Relaxed structures from a DFT study of the reaction Si-Si + H2O → Si-OH + H-Si of one molecule with one Si-Si bond in amorphous SiOₓ with x = 1.5 (modelled as Si44O66)

They can include metastable forms, forms that only their symmetry keeps from distorting, and reference structures, such as a clean host or a free molecule. Many lattices were held, and may come from another functional. Learned potentials proposed many of the starting structures, and made any amorphous part.

A cell of the film after the reaction (2 H, 67 O and 44 Si atoms), relaxed in r2SCAN+rVV10:
113
Lattice="12.1691 0.0529 -0.1121 0.053 12.0625 -0.1557 -0.1116 -0.1557 11.8774" pbc="T T T"
O 3.88 4.027 -0.078
O 8.815 5.395 -0.141
O 2.136 6.087 -0.055
O 0.757 0.687 0.018
Si 7.396 4.683 0.013
O 2.838 11.15 0.25
O 3.145 1.669 0.591
Si 1.813 7.565 0.575
O 0.209 7.784 0.637
O 5.764 7.462 0.779
O 8.665 10.967 0.782
Si 2.114 0.483 0.919
Si 11.271 6.683 0.893
O 6.885 0.983 1.159
O 12.13 5.422 1.498
O 7.029 4.733 1.583
Si 7.869 11.964 1.77
O 10.19 7.193 1.996
O 2.406 7.685 2.077
Si 5.479 7.188 2.378
O 1.808 0.449 2.518
O 6.938 10.973 2.634
O 8.905 0.733 2.777
O 2.418 5.161 2.768
Si 7.146 5.646 2.94
Si 3.281 6.569 2.9
Si 0.782 5.159 3.001
O 8.251 8.638 3.015
O 5.63 8.672 3.086
Si 9.038 7.195 3.171
O 10.816 2.525 3.389
Si 6.964 9.549 3.402
Si 9.803 1.363 3.942
O 0.516 6.495 3.893
Si 12.067 3.392 4.01
Si 1.706 0.86 4.105
O 6.832 4.56 4.126
O 1.218 2.41 4.239
O 3.424 6.911 4.478
O 10.716 0.175 4.585
O 3.162 0.8 4.824
O 8.78 2.006 5.017
O 4.989 2.708 5.02
O 7.036 9.941 4.963
O 0.846 8.761 5.23
Si 0.249 7.238 5.303
Si 10.091 7.199 5.312
Si 0.038 11.985 5.308
Si 5.95 3.986 5.363
O 5.565 0.132 5.53
O 11.597 3.918 5.472
Si 4.455 1.304 5.658
O 5.023 5.227 5.844
Si 4.156 6.619 5.907
O 9.776 5.757 6.042
Si 6.34 10.901 6.081
O 5.163 7.859 6.242
O 9.451 8.408 6.217
Si 0.548 9.963 6.295
Si 8.364 2.507 6.502
O 7.011 3.406 6.453
O 1.016 6.45 6.512
Si 10.621 4.506 6.62
O 12.046 0.922 6.702
O 9.554 3.403 7.107
O 1.913 10.345 7.108
Si 5.099 9.223 7.201
O 4.162 1.465 7.256
O 11.626 9.466 7.273
Si 2.384 6.609 7.405
O 9.359 10.801 7.352
O 8.205 1.224 7.461
Si 10.018 9.312 7.458
Si 7.982 11.695 7.543
O 11.517 4.904 7.906
O 2.777 3.528 8.113
Si 2.938 9.522 8.081
O 2.315 8.017 8.256
Si 0.282 1.078 8.361
Si 3.2 2.008 8.444
O 1.885 1.09 8.485
H 4.652 5.164 8.457
O 11.765 2.474 8.783
Si 3.196 4.974 8.794
O 7.673 8.134 9.048
O 11.916 -0.023 9.236
Si 11.741 4.003 9.233
Si 6.18 8.767 9.208
Si 9.256 8.269 9.41
O 2.979 10.199 9.569
O 9.799 6.781 9.755
Si 7.377 11.438 9.781
O 3.872 1.963 9.916
O 6.306 10.193 9.997
O 0.965 4.271 10.104
O 5.293 7.727 10.081
O 10.566 4.325 10.284
O 6.579 0.733 10.42
Si 12.029 11.641 10.645
O 9.444 9.181 10.756
O 0.619 10.155 10.809
H 0.936 4.82 10.908
O 6.298 5.39 10.945
Si 10.022 5.699 10.951
Si 2.223 9.958 10.983
Si 3.369 5.296 11.085
Si 5.242 6.604 11.247
Si 9.129 10.738 11.155
O 10.522 11.562 11.174
Si 4.076 2.298 11.506
O 7.278 2.971 11.482
O 2.46 8.453 11.493
Si 6.322 1.67 11.719

A cell of the film with the gas or its products, at a minimum along the reaction's path (2 H, 67 O and 44 Si atoms), relaxed in r2SCAN+rVV10:
113
Lattice="12.0841 -0.2065 0.1246 -0.2069 12.0452 -0.0414 0.1246 -0.0413 11.9298" pbc="T T T"
Si 6.717 8.201 0.34
Si 4.127 3.265 0.409
O 2.519 3.283 0.636
Si 3.28 8.476 0.595
Si 9.553 11.154 0.611
O 10.484 4.078 0.765
O 1.185 5.55 1.145
Si 0.778 7.11 1.171
Si 8.85 8.2 1.209
O 9.302 9.756 1.384
O 2.04 8.055 1.574
O 9.72 0.319 1.683
Si 1.658 4.12 1.717
O 4.97 2.974 1.771
Si 5.134 8.721 1.888
O 0.354 3.282 2.15
Si 10.823 3.409 2.24
O 11.654 7.222 2.297
O 5.478 10.228 2.417
O 9.092 7.498 2.656
H 2.585 4.271 2.83
Si 9.921 1.37 2.88
O 5.006 7.552 3.038
Si 5.446 3.422 3.293
H 2.443 7.084 3.263
O 3.536 11.857 3.297
O 5.814 5.053 3.428
Si 10.486 7.104 3.428
O 8.502 1.722 3.572
Si 5.022 11.243 3.572
O 6.272 0.405 3.771
O 1.937 6.421 3.759
O 10.884 0.675 3.983
Si 10.445 4.873 4.085
O 1.026 11.851 4.106
Si 6.989 1.832 4.153
Si 5.376 6.45 4.161
O 2.652 1.989 4.434
Si 2.708 0.374 4.464
O 10.812 8.151 4.627
Si 3.602 3.286 4.753
Si 2.683 5.426 4.845
O 11.843 4.546 4.878
O 4.946 10.351 4.929
Si 11.903 -0.046 4.989
O 9.205 4.484 5.109
O 4.106 6.199 5.156
O 6.461 7.106 5.164
O 11.047 10.636 5.502
Si 10.735 9.109 5.935
O 3.058 11.904 5.88
Si 0.755 5.034 6.009
O 0.187 1.164 6.075
Si 4.208 10.816 6.311
O 4.014 3.234 6.351
Si 7.128 2.245 6.514
Si 9.041 3.64 6.506
O 10.286 2.59 6.62
O 0.212 6.329 6.809
Si 6.335 7.25 6.783
O 0.704 3.675 6.892
O 7.797 10.518 6.873
O 2.345 8.049 6.969
O 11.882 8.652 7.033
Si 11.777 2.198 7.099
O 7.715 7.938 7.249
Si 8.737 9.204 7.185
O 5.345 11.545 7.217
O 5.031 8.065 7.333
O 6.31 5.749 7.373
Si 0.816 7.7 7.417
O 7.696 0.994 7.453
Si 3.638 8.917 7.487
Si 5.066 2.926 7.558
Si 6.887 11.575 7.711
O 9.188 4.661 7.771
O 11.815 1.73 8.629
O 4.402 1.834 8.576
Si 5.824 4.839 8.63
O 0.891 7.419 9.01
O 3.342 9.387 9.022
Si 8.726 4.791 9.321
Si 9.582 9.446 9.319
O 10.837 10.54 9.282
O 6.912 11.273 9.306
O 7.165 4.361 9.459
O 4.906 5.799 9.577
O 8.849 6.347 9.75
Si 3.642 1.401 9.938
Si 0.462 1.602 9.905
O 2.078 1.86 9.869
O 1.17 10.553 10.103
O 3.488 11.834 10.05
Si 0.002 6.813 10.225
Si 2.78 10.381 10.176
O 9.67 3.854 10.253
Si 9.961 7.389 10.345
Si 7.782 10.417 10.381
Si 11.866 11.185 10.372
O 12.041 4.974 10.539
O 11.829 2.41 11.09
Si 11.037 3.824 11.134
O 6.791 9.334 11.1
O 4.44 2.109 11.177
Si 4.931 6.108 11.165
O 8.462 11.404 11.492
O 6.369 6.734 11.597
O 3.752 7.15 11.552
O 0.623 7.478 11.567
O 3.109 9.732 11.613
O 11.134 11 11.824
O 4.726 4.7 11.908
O 9.847 7.412 11.99

A cell of the film after the reaction (2 H, 67 O and 44 Si atoms), relaxed in r2SCAN+rVV10:
113
Lattice="12.0841 -0.2065 0.1246 -0.2069 12.0452 -0.0414 0.1246 -0.0413 11.9298" pbc="T T T"
O 4.617 4.841 0.102
Si 6.655 8.298 0.215
Si 9.547 11.262 0.489
Si 4.11 3.416 0.645
O 10.193 3.925 0.657
Si 3.204 8.457 0.682
O 2.559 3.499 1.079
Si 8.784 8.287 1.088
O 9.376 9.794 1.133
Si 0.634 7.122 1.268
O 0.775 5.539 1.528
O 9.635 0.302 1.679
O 2.017 7.897 1.679
O 0.128 3.132 1.874
O 5.068 3.077 1.908
Si 5.152 8.722 1.866
Si 1.419 4.123 2.031
Si 10.632 3.33 2.137
O 11.516 7.474 2.3
O 5.558 10.195 2.447
H 2.866 6.481 2.551
O 8.916 7.713 2.604
O 2.993 5.55 2.82
Si 9.886 1.276 2.928
O 5.222 7.507 2.954
Si 10.278 7.191 3.339
O 3.517 11.667 3.297
Si 5.614 3.426 3.42
H 1.641 3.854 3.465
O 5.967 5.041 3.639
Si 5.034 11.165 3.612
O 6.179 0.403 3.849
O 8.539 1.465 3.794
O 10.949 0.548 3.911
Si 10.259 4.94 3.878
O 1.045 11.78 4.142
Si 7.014 1.761 4.245
Si 5.421 6.488 4.185
O 2.801 1.872 4.405
Si 2.741 0.263 4.464
Si 2.89 5.206 4.469
O 11.712 4.963 4.634
O 10.626 8.031 4.68
Si 3.769 3.112 4.859
Si 11.9 -0.157 4.99
O 9.122 4.484 4.99
O 4.027 6.274 5.023
O 4.969 10.273 4.974
O 6.389 7.218 5.252
Si 0.853 5.11 5.547
O 11.083 10.502 5.499
O 3.069 11.836 5.898
Si 10.695 9.001 5.975
O 0.081 1.061 6.095
O 0.831 3.625 6.218
Si 9.042 3.693 6.425
Si 4.27 10.825 6.35
O 10.364 2.741 6.537
O 4.015 3.027 6.48
Si 7.168 2.244 6.563
O 0.654 6.217 6.699
O 7.797 10.464 6.848
Si 11.878 2.294 6.882
Si 6.288 7.281 6.869
O 11.834 8.442 7.029
O 2.374 8.221 7.118
O 5.423 11.678 7.124
Si 8.722 9.156 7.233
O 7.7 7.893 7.346
O 7.859 0.979 7.399
O 6.171 5.754 7.373
Si 0.902 7.624 7.431
O 5.043 8.121 7.501
Si 3.688 9.025 7.648
Si 6.955 11.602 7.644
Si 5.098 2.846 7.689
O 9.115 4.766 7.653
O 12.124 2.131 8.458
Si 5.75 4.839 8.648
O 4.491 1.817 8.811
O 0.867 7.28 9.016
Si 8.691 4.844 9.219
O 3.418 9.511 9.182
O 10.838 10.546 9.2
O 6.918 11.334 9.236
Si 9.577 9.463 9.347
O 7.136 4.436 9.433
O 4.789 5.737 9.613
O 8.867 6.38 9.685
Si 0.49 1.72 9.757
O 2.094 1.938 9.977
O 9.631 3.844 10.075
O 1.161 10.653 10.074
Si 3.644 1.469 10.154
Si 11.857 11.301 10.224
Si 2.751 10.456 10.323
Si 7.766 10.503 10.336
O 3.474 11.907 10.345
Si 12.065 6.552 10.393
Si 9.96 7.388 10.356
O 11.964 4.933 10.625
O 11.702 2.358 10.968
O 6.715 9.459 11.017
Si 10.907 3.762 11.072
Si 4.885 6.146 11.176
O 4.321 2.239 11.416
O 8.425 11.534 11.414
O 6.334 6.832 11.457
O 3.71 7.193 11.574
O 0.633 7.389 11.62
O 11.119 11.255 11.686
O 2.915 9.721 11.755
O 9.776 7.323 11.996

A cell of the film after the reaction (2 H, 67 O and 44 Si atoms), relaxed in r2SCAN+rVV10:
113
Lattice="12.0841 -0.2065 0.1246 -0.2069 12.0452 -0.0414 0.1246 -0.0413 11.9298" pbc="T T T"
Si 6.658 8.515 0.042
O 4.787 4.933 0.082
Si 9.781 11.2 0.408
Si 4.197 3.499 0.53
Si 3.183 8.545 0.697
O 10.481 3.868 0.84
O 2.635 3.65 0.918
Si 8.754 8.336 1.016
Si 0.624 7.228 1.103
O 9.445 9.806 1.149
O 0.99 5.672 1.259
O 10.177 0.314 1.526
O 1.864 8.161 1.562
Si 5.203 8.827 1.737
O 5.068 3.034 1.81
Si 1.674 4.401 1.977
O 11.438 7.363 2.143
Si 10.893 3.349 2.357
O 0.449 3.39 2.353
O 5.621 10.248 2.414
O 8.855 7.67 2.501
O 5.609 7.53 2.647
Si 10.091 1.215 2.858
Si 10.235 7.187 3.227
O 8.543 1.405 3.288
Si 5.642 3.385 3.313
O 3.52 11.601 3.294
O 5.978 5.003 3.443
Si 5.062 11.174 3.589
O 6.168 0.44 3.799
Si 5.328 6.456 3.808
O 3.715 6.3 3.947
Si 7.129 1.749 4.013
Si 2.692 5 3.954
Si 10.31 5.001 4.011
O 10.872 0.431 4.051
O 1.059 11.746 4.195
O 2.826 1.834 4.327
Si 2.769 0.23 4.462
O 10.624 8.155 4.465
Si 3.768 3.114 4.728
O 11.658 5.187 4.92
O 5.061 10.301 4.963
Si 11.714 11.814 5.038
O 9.163 4.557 5.114
O 5.947 7.068 5.158
Si 1 5.052 5.463
O 11.163 10.43 5.645
Si 10.74 8.882 5.9
O 3.165 11.86 5.893
O 0.968 3.552 6.103
O 0.127 1.009 6.16
Si 7.575 2.075 6.3
O 3.952 3.157 6.341
Si 4.385 10.862 6.345
Si 9.187 3.684 6.503
O 10.558 2.82 6.591
O 1.285 6.139 6.609
Si 6.202 7.136 6.744
O 8.231 0.664 6.846
O 11.876 8.14 6.831
O 7.712 10.161 6.777
Si 12.04 2.28 6.896
O 7.731 7.613 7.003
Si 8.72 8.906 7.117
O 5.568 11.724 7.097
O 2.404 8.392 7.247
O 6.344 2.422 7.333
O 6.068 5.633 7.309
Si 1.039 7.534 7.363
Si 7.152 11.514 7.449
H 5.712 1.696 7.483
O 5.101 8.083 7.484
Si 3.814 9.071 7.673
O 9.103 4.602 7.836
Si 3.885 3.418 7.945
O 0.283 2.366 8.339
H 2.593 4.065 8.278
Si 5.585 4.83 8.642
O 3.927 1.951 8.701
O 0.776 7.109 8.9
O 10.973 10.317 8.998
O 7.276 11.549 9.064
Si 9.617 9.352 9.224
O 3.687 9.565 9.218
Si 8.521 4.782 9.344
O 6.955 4.368 9.429
O 4.767 5.889 9.6
O 8.675 6.361 9.672
Si 0.394 1.641 9.784
O 1.325 10.649 9.832
Si 11.939 11.142 10.029
Si 3.484 1.511 10.201
Si 7.97 10.624 10.204
Si 11.975 6.448 10.298
Si 9.865 7.299 10.288
Si 2.882 10.499 10.27
O 3.76 -0.071 10.372
O 1.902 1.829 10.382
O 9.414 3.918 10.395
O 11.899 4.831 10.597
O 6.815 9.651 10.819
O 11.437 2.232 10.877
Si 10.837 3.713 11.161
Si 4.914 6.267 11.159
O 4.364 2.357 11.273
O 6.337 7.026 11.34
O 8.666 11.564 11.348
O 0.534 7.434 11.452
O 11.289 10.951 11.517
O 3.697 7.225 11.654
O 2.988 9.809 11.718
O 9.697 7.325 11.924

A cell of the film after the reaction (2 H, 67 O and 44 Si atoms), relaxed in r2SCAN+rVV10:
113
Lattice="12.1691 0.0529 -0.1121 0.053 12.0625 -0.1557 -0.1116 -0.1557 11.8774" pbc="T T T"
H 1.469 3.74 0.008
Si 7.903 4.754 0.009
O 0.862 0.761 0.143
O 2.324 6.103 0.197
O 2.879 11.137 0.353
O 5.062 6.798 0.646
O 8.634 10.993 0.638
O 3.296 1.619 0.729
Si 1.928 7.564 0.755
O 0.314 7.787 0.83
Si 2.201 0.478 1.042
Si 11.323 6.716 0.986
O 6.992 1.083 1.099
O 7.935 4.849 1.622
O 12.124 5.426 1.61
Si 7.907 11.983 1.677
O 10.16 7.205 2.004
Si 5.423 6.966 2.236
O 2.514 7.719 2.264
O 6.931 11.017 2.533
O 1.867 0.436 2.63
O 5.753 8.559 2.593
O 9.016 0.651 2.677
O 2.438 5.171 2.922
Si 7.302 5.676 2.892
O 8.335 8.787 2.974
Si 0.798 5.156 3.092
Si 3.318 6.565 3.122
Si 9.065 7.337 3.22
Si 6.913 9.533 3.194
O 10.971 2.41 3.316
Si 9.89 1.303 3.847
Si 12.13 3.339 4.019
O 6.732 4.545 3.96
O 0.509 6.481 3.989
Si 1.728 0.842 4.214
O 1.312 2.414 4.34
O 10.723 0.109 4.584
O 3.422 6.896 4.711
O 8.836 2.045 4.823
O 6.704 9.77 4.778
O 4.971 2.639 4.926
O 3.163 0.707 4.959
Si 5.933 3.929 5.241
Si 10.111 7.211 5.306
O 0.858 8.776 5.261
Si 0.275 7.249 5.391
Si 0.016 11.98 5.379
O 11.565 3.828 5.461
O 5.599 0.073 5.554
Si 4.504 1.259 5.672
O 9.66 5.674 5.727
O 5.055 5.129 5.889
Si 6.317 10.761 6.011
Si 4.188 6.494 6.104
Si 8.365 2.446 6.316
O 7.012 3.327 6.285
O 9.459 8.319 6.321
Si 0.6 9.961 6.355
Si 10.48 4.491 6.464
O 5.189 7.72 6.497
O 1.084 6.497 6.582
O 11.892 0.922 6.752
O 9.48 3.366 7.008
O 8.224 1.117 7.192
O 1.961 10.31 7.19
O 4.306 1.491 7.277
Si 5.127 9.166 7.328
O 11.693 9.415 7.321
O 9.457 10.761 7.285
Si 8.048 11.609 7.383
Si 10.086 9.269 7.495
Si 2.378 6.541 7.595
O 11.241 5.098 7.737
O 1.868 1.402 8.179
Si 2.971 9.49 8.185
Si 0.273 1.267 8.328
O 3.262 3.637 8.34
Si 3.323 2.022 8.443
O 2.365 7.983 8.38
O 11.766 2.699 8.709
Si -0.048 4.229 8.947
Si 2.191 4.727 9.017
O 7.773 8.338 9.109
Si 6.285 8.963 9.341
O -0.067 0.166 9.449
Si 9.362 8.318 9.469
O 3.018 10.183 9.664
Si 7.55 11.593 9.661
O 9.826 6.815 9.832
O 4.784 5.741 9.914
O 3.767 1.613 9.952
H 4.823 4.777 9.986
O 6.375 10.47 9.957
O 6.919 0.965 10.327
O 11.636 4.905 10.258
O 5.601 8.078 10.504
O 9.644 9.271 10.764
O 0.662 10.257 10.848
Si -0.033 11.724 10.826
Si 10.389 5.72 10.899
Si 5.597 6.572 11.051
Si 2.247 9.962 11.079
Si 9.254 10.827 11.078
O 7.059 5.895 11.244
O 10.61 11.706 11.201
Si 2.359 4.522 11.331
O 9.268 4.593 11.251
Si 4.128 2.139 11.471
O 7.048 3.227 11.522
O 3.825 3.755 11.561
O 2.456 8.466 11.608
Si 6.405 1.748 11.654
